Relaxed structures: C2/c BiVO4(010) on F-43m BN(100)

1 cell of BiVO4(010) on 4 of BN(100), with [001] along [01-1]; the film is strained by −0.1% and −0.2% in the plane and +0.3% along its normal. The learned potential PET-MAD placed the film on the substrate, for up to three pairs of terminations. DFT then relaxed up to 6 Å on each side of the interface, with the rest of the substrate held and the rest of the film rigid, and the same atoms of each slab alone.

The interface (32 B, 8 Bi, 32 N, 32 O and 8 V atoms), relaxed in r2SCAN+rVV10:
112
Lattice="0 5.1061 0 -5.1061 0 0 0 0 50.4" pbc="T T F"
N -2.555 1.281 6.612
N -0.002 3.834 6.612
B -3.549 1.277 7.565
B -1.563 1.278 7.565
B -4.116 3.831 7.565
B -0.996 3.83 7.565
N -3.83 0 8.39
N -1.278 0 8.39
N -3.831 2.553 8.39
N -1.277 2.553 8.39
B 0 0.021 9.314
B 0 2.533 9.315
B -2.553 2.574 9.314
B -2.553 5.086 9.315
N -2.554 1.277 10.195
N -0.001 1.276 10.205
N -2.554 3.829 10.205
N -0.001 3.83 10.195
B -3.83 1.276 11.104
B -1.276 1.276 11.104
B -3.83 3.83 11.104
B -1.276 3.83 11.104
N -3.83 0 12.007
N -1.276 0 12.007
N -3.83 2.553 12.007
N -1.276 2.553 12.007
B -2.553 0 12.91
B 0 0 12.91
B -2.553 2.553 12.91
B 0 2.553 12.91
N -2.553 1.276 13.812
N 0 1.276 13.812
N -2.553 3.83 13.812
N 0 3.83 13.812
B -3.83 1.276 14.715
B -1.276 1.276 14.715
B -3.83 3.83 14.715
B -1.276 3.83 14.715
N -3.83 0 15.618
N -1.276 0 15.618
N -3.83 2.553 15.618
N -1.276 2.553 15.618
B -2.553 0 16.52
B 0 0 16.52
B -2.553 2.553 16.52
B 0 2.553 16.52
N -5.105 1.278 17.41
N -2.551 1.278 17.413
N -2.553 3.828 17.423
N -0.001 3.829 17.42
B -3.829 1.277 18.315
B -1.274 1.277 18.323
B -3.831 3.833 18.326
B -1.277 3.83 18.335
N -3.829 0.015 19.208
N -1.274 0.017 19.218
N -3.833 2.541 19.216
N -1.274 2.535 19.231
B -5.095 2.564 20.138
B -2.572 2.577 20.143
B -5.103 5.097 20.119
B -2.556 5.098 20.145
O -5.085 3.84 20.888
N -2.605 3.844 20.937
O -2.55 1.276 21.006
N -5.043 1.252 21.052
V -3.981 1.075 22.507
Bi -1.44 3.634 22.625
O -3.81 2.558 23.167
O -2.875 5.069 23.496
O -0.257 0.449 23.888
O -1.636 2.675 24.953
V -0.899 1.188 25.346
Bi -3.452 3.814 25.465
O -4.626 1.627 26.244
O -2.033 0.234 26.252
O -2.246 2.896 27.487
O -4.814 4.32 27.487
Bi -3.53 1.055 28.405
V -0.977 3.608 28.411
O -0.256 2.33 29.328
O -1.699 4.885 29.328
O -2.809 2.33 30.373
O -4.252 4.885 30.373
Bi -0.977 1.055 31.296
V -3.53 3.608 31.289
O -4.799 2.896 32.214
O -2.261 4.32 32.214
O -4.799 0.343 33.289
O -2.261 1.767 33.288
V -3.53 1.055 34.213
Bi -0.977 3.608 34.206
O -4.252 2.332 35.129
O -2.809 4.883 35.129
O -1.699 2.332 36.174
O -0.256 4.883 36.174
V -0.977 1.055 37.091
Bi -3.53 3.608 37.097
O -2.246 0.343 38.015
O -4.814 1.767 38.015
O -2.212 2.927 39.124
O -4.852 4.292 39.118
Bi -3.529 1.052 40.061
V -0.976 3.607 40.065
O -0.222 2.302 40.961
O -1.738 4.905 40.968
O -2.706 2.282 41.923
O -4.359 4.919 41.904
Bi -0.98 1.048 42.778
V -3.532 3.61 42.81
O -2.392 4.369 43.749
O -4.676 2.869 43.753

The strained slab of C2/c BiVO4(010) alone (8 Bi, 32 O and 8 V atoms), relaxed in r2SCAN+rVV10:
48
Lattice="0 5.1061 0 -5.1061 0 0 0 0 35.84" pbc="T T F"
O -4.688 0.465 6.896
O -2.394 1.936 6.995
V -3.562 1.107 7.887
Bi -1.054 3.566 7.92
O -2.767 4.825 8.722
O -4.408 2.362 8.844
O -1.776 2.401 9.723
O -0.267 4.894 9.754
V -0.991 1.104 10.635
Bi -3.57 3.653 10.639
O -2.239 0.437 11.565
O -4.875 1.798 11.591
O -2.274 2.956 12.689
O -4.842 4.38 12.689
Bi -3.558 1.115 13.606
V -1.005 3.668 13.613
O -0.283 2.391 14.53
O -1.726 4.946 14.53
O -2.836 2.39 15.575
O -4.279 4.946 15.575
Bi -1.005 1.115 16.498
V -3.558 3.668 16.491
O -4.827 2.956 17.415
O -2.289 4.38 17.415
O -4.827 0.403 18.49
O -2.289 1.827 18.49
V -3.558 1.115 19.414
Bi -1.005 3.668 19.408
O -4.279 2.393 20.331
O -2.836 4.944 20.331
O -1.726 2.393 21.376
O -0.283 4.944 21.376
V -1.005 1.115 22.292
Bi -3.558 3.668 22.299
O -2.274 0.403 23.217
O -4.842 1.827 23.217
O -2.24 2.988 24.326
O -4.879 4.353 24.32
Bi -3.557 1.113 25.263
V -1.004 3.668 25.267
O -0.249 2.362 26.163
O -1.766 4.966 26.17
O -2.734 2.342 27.125
O -4.387 4.979 27.105
Bi -1.008 1.108 27.98
V -3.559 3.67 28.012
O -4.704 2.929 28.954
O -2.419 4.429 28.95

The interface (32 B, 8 Bi, 32 N, 32 O and 8 V atoms), relaxed in r2SCAN+rVV10:
112
Lattice="0 5.1061 0 -5.1061 0 0 0 0 50.4" pbc="T T F"
N -2.555 1.281 6.605
N -0.002 3.834 6.605
B -3.549 1.277 7.559
B -1.563 1.278 7.559
B -4.116 3.831 7.559
B -0.996 3.83 7.559
N -3.83 0 8.384
N -1.278 0 8.384
N -3.831 2.553 8.384
N -1.277 2.553 8.384
B 0 0.021 9.308
B 0 2.533 9.308
B -2.553 2.574 9.308
B -2.553 5.086 9.308
N -2.554 1.277 10.189
N -0.001 1.276 10.199
N -2.554 3.829 10.199
N -0.001 3.83 10.189
B -3.83 1.276 11.098
B -1.276 1.276 11.098
B -3.83 3.83 11.098
B -1.276 3.83 11.098
N -3.83 0 12.001
N -1.276 0 12.001
N -3.83 2.553 12.001
N -1.276 2.553 12.001
B -2.553 0 12.903
B 0 0 12.903
B -2.553 2.553 12.903
B 0 2.553 12.903
N -2.553 1.276 13.806
N 0 1.276 13.806
N -2.553 3.83 13.806
N 0 3.83 13.806
B -3.83 1.276 14.709
B -1.276 1.276 14.709
B -3.83 3.83 14.709
B -1.276 3.83 14.709
N -3.83 0 15.611
N -1.276 0 15.611
N -3.83 2.553 15.611
N -1.276 2.553 15.611
B -2.553 0 16.514
B 0 0 16.514
B -2.553 2.553 16.514
B 0 2.553 16.514
N -5.102 1.277 17.417
N -2.551 1.278 17.414
N -2.556 3.828 17.401
N -0.001 3.829 17.408
B -3.826 1.275 18.328
B -1.275 1.272 18.318
B -3.828 3.829 18.316
B -1.282 3.829 18.307
N -3.822 2.571 19.224
N -1.276 2.565 19.208
N -3.823 5.088 19.214
N -1.273 5.09 19.202
B -2.545 0.007 20.113
B -0.001 0.009 20.138
B -2.537 2.547 20.13
B -0.015 2.528 20.136
O -2.526 1.269 20.874
N -0.049 1.262 20.931
O -5.105 3.829 20.998
N -2.489 3.856 21.048
V -1.422 4.024 22.504
Bi -3.989 1.465 22.62
O -1.253 2.538 23.157
O -0.311 0.026 23.48
O -2.8 4.653 23.901
O -4.187 2.428 24.94
V -3.451 3.908 25.347
Bi -0.902 1.293 25.47
O -2.078 3.447 26.252
O -4.591 4.861 26.25
O -2.257 0.758 27.463
O -4.812 2.201 27.463
V -3.534 1.48 28.38
Bi -0.981 4.033 28.386
O -4.246 0.21 29.304
O -2.822 2.749 29.304
O -1.693 0.21 30.379
O -0.269 2.749 30.379
V -0.981 1.48 31.303
Bi -3.534 4.033 31.296
O -4.81 0.758 32.219
O -2.259 2.201 32.219
O -4.81 3.311 33.264
O -2.259 4.754 33.264
Bi -3.534 1.48 34.188
V -0.981 4.033 34.181
O -0.269 0.196 35.105
O -1.693 2.764 35.105
O -2.822 0.196 36.18
O -4.246 2.764 36.18
Bi -0.981 1.48 37.098
V -3.534 4.033 37.104
O -2.257 3.311 38.021
O -4.812 4.754 38.021
O -2.3 0.795 39.113
O -4.772 2.165 39.11
V -3.537 1.48 40.056
Bi -0.98 4.035 40.052
O -4.291 0.183 40.958
O -2.778 2.778 40.957
O -1.806 0.154 41.917
O -0.152 2.793 41.908
V -0.984 1.48 42.805
Bi -3.527 4.018 42.774
O -2.136 2.244 43.733
O -4.953 0.743 43.755

The strained slab of C2/c BiVO4(010) alone (8 Bi, 32 O and 8 V atoms), relaxed in r2SCAN+rVV10:
48
Lattice="0 5.1061 0 -5.1061 0 0 0 0 35.84" pbc="T T F"
O -2.119 4.63 6.886
O -4.929 3.157 6.992
Bi -3.598 1.531 7.916
V -0.996 3.987 7.881
O -0.206 0.267 8.718
O -1.844 2.732 8.835
O -4.317 2.696 9.722
O -2.815 0.194 9.754
Bi -1.008 1.439 10.638
V -3.537 3.99 10.638
O -2.312 3.291 11.592
O -4.788 4.661 11.568
O -2.273 0.704 12.673
O -4.828 2.147 12.673
V -3.55 1.426 13.589
Bi -0.998 3.979 13.596
O -4.263 0.157 14.513
O -2.839 2.695 14.514
O -1.71 0.157 15.588
O -0.285 2.695 15.588
V -0.998 1.426 16.512
Bi -3.551 3.979 16.506
O -4.826 0.704 17.429
O -2.275 2.147 17.429
O -4.826 3.257 18.474
O -2.275 4.7 18.474
Bi -3.55 1.426 19.397
V -0.998 3.979 19.39
O -0.285 0.142 20.315
O -1.71 2.71 20.315
O -2.839 0.142 21.39
O -4.263 2.71 21.39
Bi -0.998 1.426 22.307
V -3.551 3.979 22.314
O -2.273 3.257 23.23
O -4.828 4.7 23.23
O -2.316 0.741 24.323
O -4.788 2.111 24.32
V -3.553 1.426 25.265
Bi -0.996 3.981 25.262
O -4.307 0.13 26.168
O -2.795 2.724 26.167
O -1.822 0.1 27.126
O -0.169 2.74 27.117
V -1 1.426 28.015
Bi -3.543 3.964 27.984
O -2.152 2.19 28.942
O -4.969 0.689 28.965

The interface (32 B, 8 Bi, 32 N, 32 O and 8 V atoms), relaxed in r2SCAN+rVV10:
112
Lattice="0 5.1061 0 -5.1061 0 0 0 0 50.4" pbc="T T F"
B -0.003 0.002 6.648
B -2.556 2.555 6.648
N -2.554 1.286 7.029
N -0.001 1.27 7.032
N -2.554 3.823 7.032
N -0.001 3.839 7.029
B -3.83 1.277 7.936
B -1.276 1.277 7.936
B -3.829 3.831 7.936
B -1.277 3.83 7.936
N -3.817 0 8.844
N -1.289 0 8.843
N -3.842 2.553 8.843
N -1.264 2.553 8.844
B -2.552 0.001 9.751
B 0 0 9.75
B -5.105 2.554 9.751
B -2.553 2.553 9.75
N -2.553 1.276 10.64
N 0 1.276 10.64
N -2.553 3.83 10.64
N 0 3.83 10.64
B -3.83 1.276 11.543
B -1.276 1.276 11.543
B -3.83 3.83 11.543
B -1.276 3.83 11.543
N -3.83 0 12.445
N -1.276 0 12.445
N -3.83 2.553 12.445
N -1.276 2.553 12.445
B -2.553 0 13.348
B 0 0 13.348
B -2.553 2.553 13.348
B 0 2.553 13.348
N -2.553 1.276 14.251
N 0 1.276 14.251
N -2.553 3.83 14.251
N 0 3.83 14.251
B -3.83 1.276 15.153
B -1.276 1.276 15.153
B -3.83 3.83 15.153
B -1.276 3.83 15.153
N -3.83 0 16.056
N -1.276 0 16.056
N -3.83 2.553 16.056
N -1.276 2.553 16.056
B -5.103 0 16.959
B -5.101 2.557 16.965
B -2.556 2.557 16.956
B -2.558 5.104 16.963
N -5.099 1.267 17.857
N -2.56 1.292 17.851
N -5.101 3.846 17.859
N -2.558 3.818 17.855
B -3.824 1.282 18.796
B -1.282 1.279 18.758
B -3.83 3.833 18.806
B -1.279 3.828 18.778
N -1.328 0.004 19.621
N -1.246 2.556 19.63
N -3.731 0.002 19.674
N -3.913 2.571 19.686
B -2.5 0.135 20.443
B -0.058 2.384 20.381
O -0.048 1.96 21.716
O -2.452 0.388 21.804
Bi -3.59 3.406 22.692
V -1.04 0.971 22.892
O -0.318 4.569 23.398
O -2.006 2.13 23.773
O -4.558 2.014 24.315
O -2.91 4.641 24.591
V -3.657 0.914 25.391
Bi -1.129 3.445 25.538
O -4.916 0.268 26.337
O -2.479 1.691 26.376
O -4.918 2.79 27.475
O -2.379 4.214 27.475
Bi -1.095 0.949 28.392
V -3.648 3.502 28.399
O -2.927 2.225 29.316
O -4.37 4.78 29.316
O -0.374 2.225 30.36
O -1.817 4.78 30.361
Bi -3.648 0.949 31.284
V -1.095 3.502 31.277
O -2.365 2.79 32.201
O -4.932 4.214 32.201
O -2.365 0.237 33.276
O -4.932 1.661 33.276
V -1.095 0.949 34.2
Bi -3.648 3.502 34.194
O -1.817 2.227 35.117
O -0.374 4.778 35.117
O -4.37 2.227 36.162
O -2.927 4.778 36.162
V -3.648 0.949 37.078
Bi -1.095 3.502 37.085
O -4.918 0.237 38.002
O -2.379 1.661 38.002
O -4.883 2.822 39.111
O -2.417 4.187 39.106
Bi -1.094 0.947 40.049
V -3.647 3.502 40.053
O -2.893 2.196 40.949
O -4.409 4.8 40.956
O -0.271 2.176 41.911
O -1.924 4.814 41.891
Bi -3.652 0.942 42.766
V -1.097 3.504 42.798
O -2.241 2.763 43.74
O -5.063 4.264 43.736
